Relaxed point defects in MgZrO3 (R3c)

Each is one defect in a periodic cell, named by the atoms that it adds and removes. Nearby atoms may have rearranged, and its site needn't be the most stable one. Unless it was free, the lattice is the bulk crystal's, which may come from another functional.

Cr in place of one Zr atom (CrMg16O48Zr15, charge +2), loosely relaxed in HSE06:
80
Lattice="-5.288 -9.1591 0 -10.576 0 0 -5.288 -3.053 -9.491" pbc="T T T"
Mg -13.215 -7.62 -9.486
Mg -7.946 -7.636 -9.486
Mg -10.566 -3.064 -9.487
Mg -5.288 -3.054 -9.444
Zr -10.576 -6.107 -8.877
Zr -18.522 -10.704 -8.837
Zr -13.197 -10.69 -8.836
Zr -15.874 -6.085 -8.837
O -15.046 -10.852 -7.969
O -17.739 -9.023 -7.967
O -14.808 -7.604 -7.968
O -9.511 -7.603 -7.975
O -12.404 -6.282 -7.974
O -9.812 -4.437 -7.976
O -9.774 -10.931 -7.914
O -12.417 -9.044 -7.94
O -7.114 -6.235 -7.94
O -15.152 -4.392 -7.914
O -12.2 -3.044 -7.938
O -6.801 -3.002 -7.913
Mg -10.526 -9.172 -7.167
Mg -13.254 -4.618 -7.167
Mg -7.946 -4.532 -7.165
Mg -15.863 -9.16 -7.125
Zr -13.226 -7.653 -6.488
Zr -7.913 -7.628 -6.487
Cr -5.29 -3.056 -6.488
Zr -10.59 -3.04 -6.489
O -11.262 -10.886 -5.775
O -6.099 -4.317 -5.777
O -14.373 -3.126 -5.771
O -16.672 -10.545 -5.607
O -14.262 -9.167 -5.606
O -9.023 -9.14 -5.607
O -11.385 -7.864 -5.589
O -16.659 -7.768 -5.607
O -13.98 -5.936 -5.607
O -8.652 -5.928 -5.59
O -11.693 -4.53 -5.591
O -8.727 -3.244 -5.605
Mg -10.575 -6.107 -4.781
Mg -7.94 -10.629 -4.722
Mg -15.81 -6.128 -4.723
Mg -7.978 -1.562 -4.722
Zr -15.865 -9.159 -4.109
Zr -13.173 -4.671 -4.051
Zr -10.518 -9.072 -4.049
Zr -8.035 -4.576 -4.05
O -12.382 -9.351 -3.289
O -6.863 -6.049 -3.288
O -4.469 -4.733 -3.277
O -12.482 -2.921 -3.289
O -7.152 -2.924 -3.276
O -4.244 -1.506 -3.276
O -7.126 -9.304 -3.234
O -15.07 -7.497 -3.234
O -9.763 -7.461 -3.203
O -12.156 -6.132 -3.204
O -9.81 -4.725 -3.203
O -9.532 -1.519 -3.234
Mg -13.226 -7.68 -2.36
Mg -7.888 -7.616 -2.359
Mg -5.288 -3.054 -2.416
Mg -10.613 -3.024 -2.36
Zr -10.576 -6.108 -1.653
Zr -5.282 -6.098 -1.739
Zr -7.929 -1.536 -1.738
Zr -2.655 -1.525 -1.739
O -13.994 -9.035 -0.856
O -6.332 -7.601 -0.856
O -6.075 -4.44 -0.873
O -3.695 -3.041 -0.873
O -11.406 -1.683 -0.854
O -6.096 -1.681 -0.872
O -8.696 -9.025 -0.84
O -11.628 -7.632 -0.839
O -14.046 -6.276 -0.838
O -8.731 -6.254 -0.838
O -11.372 -4.436 -0.84
O -8.988 -3.018 -0.839

Cr in place of one Zr atom (CrMg16O48Zr15, charge +1, atomic moments summing to 0.9 μB), loosely relaxed in HSE06:
80
Lattice="-5.288 -9.1591 0 -10.576 0 0 -5.288 -3.053 -9.491" pbc="T T T"
Mg -10.571 -3.057 -9.489
Mg -5.289 -3.054 -9.428
Zr -10.567 -6.106 -8.863
Zr -18.53 -10.694 -8.84
Zr -13.197 -10.69 -8.839
Zr -15.874 -6.087 -8.839
O -15.051 -10.847 -7.976
O -17.736 -9.019 -7.976
O -12.433 -9.029 -7.953
O -14.811 -7.607 -7.971
O -9.53 -7.621 -7.968
O -12.405 -6.269 -7.977
O -7.126 -6.243 -7.964
O -9.796 -4.438 -7.965
O -9.771 -10.918 -7.898
O -15.168 -4.425 -7.895
O -12.207 -3.04 -7.945
O -6.795 -2.98 -7.905
Mg -13.271 -4.608 -7.165
Mg -15.868 -9.156 -7.129
Mg -10.56 -9.21 -7.121
Mg -7.893 -4.522 -7.125
Zr -13.226 -7.638 -6.49
Zr -7.926 -7.625 -6.493
Zr -10.588 -3.04 -6.49
Cr -5.276 -3.029 -6.502
O -11.293 -10.77 -5.698
O -6.229 -4.327 -5.678
O -14.38 -3.134 -5.724
O -16.673 -10.539 -5.613
O -14.261 -9.155 -5.611
O -8.999 -9.133 -5.599
O -16.663 -7.76 -5.615
O -11.391 -7.834 -5.593
O -13.986 -5.931 -5.609
O -8.666 -5.937 -5.601
O -11.699 -4.523 -5.596
O -8.762 -3.215 -5.595
Mg -10.56 -6.102 -4.763
Mg -5.279 -6.053 -4.784
Mg -7.917 -1.554 -4.759
Mg -7.94 -10.637 -4.726
Zr -15.853 -9.146 -4.112
Zr -10.549 -9.127 -4.09
Zr -13.186 -4.662 -4.059
Zr -7.963 -4.549 -4.099
O -12.394 -9.336 -3.266
O -6.866 -6.057 -3.276
O -4.47 -4.726 -3.257
O -12.476 -2.92 -3.285
O -4.233 -1.504 -3.251
O -7.116 -9.306 -3.23
O -15.067 -7.485 -3.239
O -9.788 -7.496 -3.215
O -12.164 -6.117 -3.208
O -9.772 -4.738 -3.226
O -7.162 -2.91 -3.224
O -9.533 -1.505 -3.23
Mg -13.224 -7.667 -2.354
Mg -7.907 -7.62 -2.372
Mg -10.593 -3.041 -2.376
Mg -5.288 -3.049 -2.397
Zr -10.565 -6.106 -1.686
Zr -5.287 -6.104 -1.747
Zr -7.937 -1.529 -1.734
Zr -2.644 -1.52 -1.733
O -6.332 -7.603 -0.85
O -11.368 -4.442 -0.859
O -6.067 -4.44 -0.867
O -3.693 -3.036 -0.867
O -6.101 -1.677 -0.858
O -14.004 -9.027 -0.841
O -8.695 -9.027 -0.836
O -11.628 -7.619 -0.841
O -14.048 -6.272 -0.842
O -8.731 -6.258 -0.844
O -8.992 -3.018 -0.838
O -11.4 -1.681 -0.849
Mg -7.926 -4.567 -0.001
Mg -2.653 -4.584 0

Cr in place of one Zr atom (CrMg16O48Zr15, atomic moments summing to 1.8 μB), loosely relaxed in HSE06:
80
Lattice="-5.288 -9.1591 0 -10.576 0 0 -5.288 -3.053 -9.491" pbc="T T T"
Mg -5.276 -3.046 -9.429
Zr -18.507 -10.688 -8.855
Zr -15.87 -6.085 -8.852
Zr -10.57 -6.096 -8.861
Zr -13.199 -10.685 -8.85
O -15.045 -10.84 -7.99
O -17.721 -9.015 -7.989
O -12.42 -9.029 -7.972
O -14.807 -7.606 -7.99
O -9.53 -7.618 -7.983
O -12.41 -6.245 -7.979
O -7.121 -6.246 -7.982
O -9.769 -4.438 -7.978
O -12.179 -3.041 -7.981
O -9.721 -10.901 -7.902
O -15.179 -4.415 -7.899
O -6.796 -2.969 -7.891
Mg -15.859 -9.155 -7.133
Mg -10.548 -9.216 -7.127
Mg -13.292 -4.553 -7.124
Mg -7.859 -4.529 -7.103
Zr -13.214 -7.633 -6.5
Zr -7.927 -7.62 -6.504
Zr -10.578 -3.052 -6.504
Cr -5.286 -3.02 -6.531
O -11.277 -10.727 -5.664
O -14.234 -3.211 -5.656
O -16.666 -10.546 -5.628
O -14.255 -9.154 -5.625
O -8.984 -9.128 -5.613
O -16.666 -7.765 -5.625
O -11.387 -7.824 -5.605
O -13.993 -5.975 -5.611
O -8.688 -5.956 -5.608
O -11.666 -4.535 -5.613
O -6.285 -4.43 -5.62
O -8.765 -3.201 -5.603
Mg -10.571 -6.091 -4.752
Mg -5.287 -6.047 -4.797
Mg -7.902 -1.552 -4.777
Mg -2.686 -1.543 -4.799
Zr -10.552 -9.157 -4.121
Zr -15.863 -9.149 -4.13
Zr -13.243 -4.591 -4.126
Zr -7.901 -4.554 -4.138
O -12.396 -9.323 -3.271
O -6.874 -6.081 -3.253
O -12.451 -2.914 -3.275
O -7.115 -9.303 -3.24
O -15.073 -7.499 -3.237
O -9.795 -7.51 -3.232
O -12.175 -6.073 -3.24
O -9.746 -4.738 -3.238
O -4.472 -4.737 -3.224
O -7.157 -2.907 -3.22
O -9.532 -1.498 -3.237
O -4.232 -1.502 -3.241
Mg -13.212 -7.636 -2.385
Mg -7.923 -7.625 -2.378
Mg -10.574 -3.051 -2.394
Mg -5.285 -3.047 -2.388
Zr -5.285 -6.107 -1.753
Zr -7.932 -1.518 -1.752
Zr -2.634 -1.523 -1.759
Zr -10.569 -6.094 -1.74
O -14 -9.024 -0.851
O -11.617 -7.611 -0.872
O -8.738 -6.258 -0.857
O -11.359 -4.435 -0.87
O -6.066 -4.442 -0.863
O -3.689 -3.027 -0.87
O -11.393 -1.669 -0.851
O -6.098 -1.672 -0.864
O -8.685 -9.025 -0.847
O -6.324 -7.611 -0.842
O -14.041 -6.268 -0.849
O -8.985 -3.009 -0.845
Mg -10.563 -9.154 -0.012
Mg -13.221 -4.576 -0.012
Mg -7.928 -4.567 -0.011

Cr in place of one Zr atom (CrMg16O48Zr15, charge -1, atomic moments summing to 2.7 μB), loosely relaxed in HSE06:
80
Lattice="-5.288 -9.1591 0 -10.576 0 0 -5.288 -3.053 -9.491" pbc="T T T"
Mg -5.285 -3.048 -9.419
Zr -18.516 -10.69 -8.853
Zr -13.204 -10.686 -8.855
Zr -15.861 -6.088 -8.854
Zr -10.573 -6.101 -8.852
O -15.053 -10.837 -7.991
O -17.722 -9.014 -7.99
O -12.427 -9.014 -7.989
O -14.807 -7.613 -7.99
O -9.536 -7.627 -7.98
O -7.123 -6.252 -7.99
O -12.412 -6.236 -7.981
O -9.769 -4.441 -7.98
O -12.168 -3.039 -7.989
O -9.726 -10.893 -7.928
O -15.147 -4.441 -7.929
O -6.847 -2.97 -7.927
Mg -15.861 -9.155 -7.131
Mg -10.571 -9.242 -7.102
Mg -13.294 -4.533 -7.102
Mg -7.853 -4.529 -7.102
Cr -5.284 -3.048 -6.584
Zr -13.205 -7.623 -6.496
Zr -7.938 -7.618 -6.496
Zr -10.576 -3.06 -6.497
O -11.296 -10.59 -5.611
O -16.653 -10.547 -5.622
O -14.26 -9.144 -5.623
O -8.96 -9.125 -5.605
O -16.671 -7.773 -5.621
O -11.387 -7.789 -5.613
O -14 -5.987 -5.604
O -8.706 -5.963 -5.614
O -11.628 -4.553 -5.615
O -6.328 -4.485 -5.61
O -14.098 -3.233 -5.609
O -8.761 -3.192 -5.602
Mg -13.169 -10.698 -4.796
Mg -5.293 -6.05 -4.797
Mg -2.68 -1.554 -4.796
Mg -10.573 -6.1 -4.735
Zr -10.584 -9.202 -4.153
Zr -7.882 -4.562 -4.152
Zr -13.251 -4.542 -4.154
Zr -15.861 -9.155 -4.127
O -12.413 -9.311 -3.243
O -7.109 -9.304 -3.235
O -15.078 -7.501 -3.234
O -9.804 -7.511 -3.242
O -12.177 -6.063 -3.242
O -6.876 -6.091 -3.242
O -9.739 -4.733 -3.243
O -4.475 -4.739 -3.219
O -12.431 -2.905 -3.242
O -7.153 -2.906 -3.218
O -9.532 -1.501 -3.235
O -4.226 -1.501 -3.218
Mg -13.209 -7.616 -2.386
Mg -7.944 -7.628 -2.384
Mg -10.565 -3.061 -2.386
Mg -5.284 -3.048 -2.383
Zr -10.573 -6.101 -1.771
Zr -5.29 -6.11 -1.752
Zr -7.935 -1.513 -1.752
Zr -2.63 -1.52 -1.751
O -14.006 -9.023 -0.85
O -8.699 -9.024 -0.854
O -11.625 -7.609 -0.872
O -6.328 -7.612 -0.851
O -14.042 -6.265 -0.852
O -8.743 -6.257 -0.87
O -11.355 -4.439 -0.871
O -6.067 -4.44 -0.861
O -8.981 -3.017 -0.855
O -3.689 -3.029 -0.862
O -6.1 -1.676 -0.86
O -11.387 -1.67 -0.849
Mg -10.569 -9.149 -0.014
Mg -13.215 -4.58 -0.014
Mg -7.934 -4.573 -0.014

Cr in place of one Zr atom (CrMg16O48Zr15, charge -2, atomic moments summing to 3.5 μB), loosely relaxed in HSE06:
80
Lattice="-5.288 -9.1591 0 -10.576 0 0 -5.288 -3.053 -9.491" pbc="T T T"
Mg -5.291 -3.026 -9.378
Zr -18.511 -10.674 -8.862
Zr -13.221 -10.693 -8.848
Zr -15.859 -6.073 -8.829
Zr -10.577 -6.106 -8.837
O -9.734 -10.75 -8.103
O -15.071 -10.837 -7.986
O -17.715 -9.006 -7.987
O -12.443 -9.009 -7.984
O -14.816 -7.613 -7.975
O -9.538 -7.622 -7.975
O -7.131 -6.26 -7.99
O -12.416 -6.238 -7.972
O -9.777 -4.446 -7.978
O -12.166 -3.043 -7.991
O -6.933 -3.014 -8.022
O -15.114 -4.445 -7.94
Mg -15.868 -9.159 -7.119
Mg -10.581 -9.249 -7.108
Mg -13.287 -4.525 -7.087
Mg -7.859 -4.537 -7.096
Zr -13.209 -7.624 -6.487
Zr -7.945 -7.614 -6.486
Zr -10.585 -3.074 -6.489
Cr -5.272 -3.05 -6.503
O -16.635 -10.554 -5.603
O -11.331 -10.526 -5.583
O -14.261 -9.144 -5.607
O -8.956 -9.137 -5.602
O -16.682 -7.802 -5.601
O -11.396 -7.788 -5.603
O -14.007 -5.991 -5.592
O -8.773 -6.003 -5.6
O -6.452 -4.683 -5.571
O -11.602 -4.583 -5.605
O -13.929 -3.225 -5.569
O -8.768 -3.2 -5.6
Mg -5.299 -6.09 -4.769
Mg -7.889 -1.553 -4.786
Mg -13.228 -1.541 -4.769
Mg -10.592 -6.117 -4.722
Zr -15.857 -9.167 -4.116
Zr -10.586 -9.214 -4.149
Zr -7.88 -4.596 -4.148
Zr -13.252 -4.527 -4.143
O -12.416 -9.317 -3.228
O -7.11 -9.317 -3.227
O -15.078 -7.506 -3.231
O -9.801 -7.511 -3.239
O -12.167 -6.085 -3.25
O -6.882 -6.114 -3.195
O -9.769 -4.745 -3.236
O -4.491 -4.742 -3.22
O -12.418 -2.911 -3.194
O -7.155 -2.917 -3.215
O -9.532 -1.515 -3.226
O -4.221 -1.514 -3.211
Mg -13.204 -7.617 -2.39
Mg -7.951 -7.638 -2.372
Mg -10.561 -3.073 -2.365
Mg -5.289 -3.056 -2.379
Zr -10.58 -6.098 -1.769
Zr -5.286 -6.121 -1.73
Zr -7.939 -1.519 -1.744
Zr -2.627 -1.523 -1.727
O -14.003 -9.026 -0.865
O -8.731 -9.017 -0.876
O -11.622 -7.623 -0.892
O -6.349 -7.617 -0.864
O -8.752 -6.253 -0.874
O -14 -6.239 -0.901
O -11.35 -4.438 -0.861
O -3.694 -3.031 -0.852
O -6.102 -1.686 -0.857
O -6.068 -4.445 -0.849
O -8.981 -3.031 -0.848
O -11.378 -1.669 -0.839
Mg -10.583 -9.151 -0.008
Mg -13.204 -4.575 -0.005
Mg -7.942 -4.585 -0.002

Cr in place of one Zr atom (CrMg16O48Zr15, charge -3, atomic moments summing to 4.2 μB), relaxed in HSE06:
80
Lattice="-5.288 -9.1591 0 -10.576 0 0 -5.288 -3.053 -9.491" pbc="T T T"
Mg -15.86 -12.199 -9.486
Mg -13.23 -7.636 -9.475
Mg -5.275 -3.03 -9.396
Zr -18.501 -10.655 -8.889
Zr -13.173 -10.695 -8.854
Zr -10.605 -6.119 -8.852
Zr -15.855 -6.074 -8.839
O -9.74 -10.706 -8.167
O -15.055 -10.842 -7.991
O -17.706 -8.998 -7.987
O -12.446 -8.989 -7.973
O -14.823 -7.61 -7.967
O -9.528 -7.615 -7.974
O -7.13 -6.252 -7.988
O -15.092 -4.441 -7.986
O -9.773 -4.439 -7.97
O -12.17 -3.027 -7.989
O -12.436 -6.222 -7.942
O -6.886 -2.997 -7.929
Mg -15.861 -9.169 -7.12
Mg -10.575 -9.238 -7.122
Mg -13.288 -4.513 -7.091
Mg -7.862 -4.539 -7.081
Zr -13.213 -7.618 -6.472
Zr -7.942 -7.604 -6.482
Zr -10.568 -3.076 -6.501
Cr -5.28 -3.05 -6.51
O -16.64 -10.562 -5.623
O -11.339 -10.496 -5.593
O -14.266 -9.156 -5.617
O -8.959 -9.139 -5.614
O -16.685 -7.81 -5.602
O -11.397 -7.765 -5.594
O -14.02 -5.98 -5.595
O -8.793 -6.009 -5.594
O -6.459 -4.744 -5.561
O -11.623 -4.561 -5.615
O -13.999 -3.213 -5.588
O -8.753 -3.209 -5.592
Mg -7.891 -1.551 -4.787
Mg -13.228 -1.545 -4.781
Mg -10.604 -6.097 -4.719
Mg -5.29 -6.117 -4.716
Zr -15.863 -9.173 -4.108
Zr -10.587 -9.208 -4.15
Zr -7.869 -4.614 -4.132
Zr -13.27 -4.525 -4.14
O -15.047 -7.549 -3.264
O -12.165 -6.077 -3.261
O -12.414 -9.318 -3.235
O -7.131 -9.327 -3.25
O -9.793 -7.514 -3.229
O -6.897 -6.126 -3.174
O -9.771 -4.746 -3.236
O -4.485 -4.725 -3.241
O -12.417 -2.904 -3.214
O -7.142 -2.922 -3.219
O -9.527 -1.536 -3.23
O -4.238 -1.516 -3.215
Mg -13.204 -7.612 -2.397
Mg -10.565 -3.079 -2.367
Mg -5.287 -3.075 -2.358
Mg -7.941 -7.653 -2.349
Zr -10.57 -6.103 -1.769
Zr -5.272 -6.121 -1.71
Zr -7.93 -1.52 -1.748
Zr -2.636 -1.521 -1.735
O -13.996 -9.029 -0.875
O -8.743 -9.042 -0.857
O -6.421 -7.729 -0.872
O -11.605 -7.628 -0.895
O -13.938 -6.224 -0.923
O -8.76 -6.25 -0.853
O -11.345 -4.434 -0.863
O -8.979 -3.033 -0.852
O -3.691 -3.034 -0.86
O -6.105 -1.656 -0.851
O -6.098 -4.378 -0.79
O -11.385 -1.679 -0.84
Mg -13.201 -4.567 -0.009

Cr in place of one Zr atom (CrMg16O48Zr15, charge -4, atomic moments summing to 3.5 μB), loosely relaxed in HSE06:
80
Lattice="-5.288 -9.1591 0 -10.576 0 0 -5.288 -3.053 -9.491" pbc="T T T"
Mg -15.86 -12.202 -9.482
Mg -13.215 -7.645 -9.476
Mg -5.292 -3.05 -9.36
Zr -18.516 -10.682 -8.867
Zr -13.21 -10.692 -8.856
Zr -15.853 -6.092 -8.86
Zr -10.581 -6.1 -8.849
O -9.742 -10.758 -8.083
O -15.071 -10.842 -7.987
O -17.71 -9.004 -7.979
O -12.423 -8.993 -7.988
O -14.818 -7.635 -7.974
O -9.536 -7.629 -7.972
O -7.143 -6.258 -7.986
O -12.434 -6.248 -7.972
O -15.072 -4.464 -8.007
O -9.754 -4.418 -7.98
O -12.167 -3.05 -7.986
O -6.919 -3.016 -7.997
Mg -15.862 -9.172 -7.111
Mg -10.583 -9.24 -7.103
Mg -13.295 -4.536 -7.088
Mg -7.86 -4.535 -7.095
Zr -13.21 -7.618 -6.484
Zr -7.942 -7.607 -6.492
Zr -10.587 -3.075 -6.489
Cr -5.283 -3.058 -6.477
O -16.642 -10.542 -5.615
O -11.371 -10.456 -5.582
O -14.273 -9.169 -5.628
O -8.96 -9.14 -5.61
O -16.68 -7.785 -5.594
O -11.394 -7.752 -5.592
O -14.018 -5.974 -5.602
O -8.768 -5.984 -5.609
O -6.43 -4.669 -5.569
O -11.612 -4.608 -5.627
O -13.945 -3.215 -5.572
O -8.762 -3.194 -5.589
Mg -13.222 -1.532 -4.758
Mg -7.901 -1.538 -4.768
Mg -10.585 -6.104 -4.716
Mg -5.285 -6.084 -4.743
Zr -15.865 -9.154 -4.111
Zr -10.605 -9.201 -4.145
Zr -7.88 -4.59 -4.14
Zr -13.252 -4.519 -4.143
O -12.42 -9.304 -3.216
O -7.13 -9.326 -3.238
O -15.046 -7.484 -3.249
O -9.775 -7.496 -3.249
O -12.168 -6.081 -3.239
O -6.894 -6.119 -3.189
O -4.494 -4.755 -3.226
O -9.767 -4.739 -3.25
O -12.387 -2.886 -3.228
O -7.128 -2.903 -3.227
O -9.526 -1.516 -3.223
O -4.237 -1.517 -3.21
Mg -7.949 -7.654 -2.354
Mg -13.207 -7.614 -2.372
Mg -10.562 -3.074 -2.365
Mg -5.282 -3.072 -2.365
Zr -10.576 -6.101 -1.769
Zr -5.295 -6.121 -1.729
Zr -7.943 -1.522 -1.734
Zr -2.636 -1.523 -1.734
O -14.015 -9.021 -0.853
O -8.742 -9.011 -0.866
O -6.363 -7.675 -0.881
O -11.626 -7.641 -0.886
O -14.001 -6.241 -0.89
O -8.744 -6.248 -0.864
O -11.367 -4.439 -0.867
O -8.977 -3.088 -0.886
O -3.704 -3.08 -0.885
O -6.077 -4.438 -0.837
O -11.382 -1.677 -0.85
O -6.097 -1.674 -0.849
Mg -13.209 -4.581 -0.002
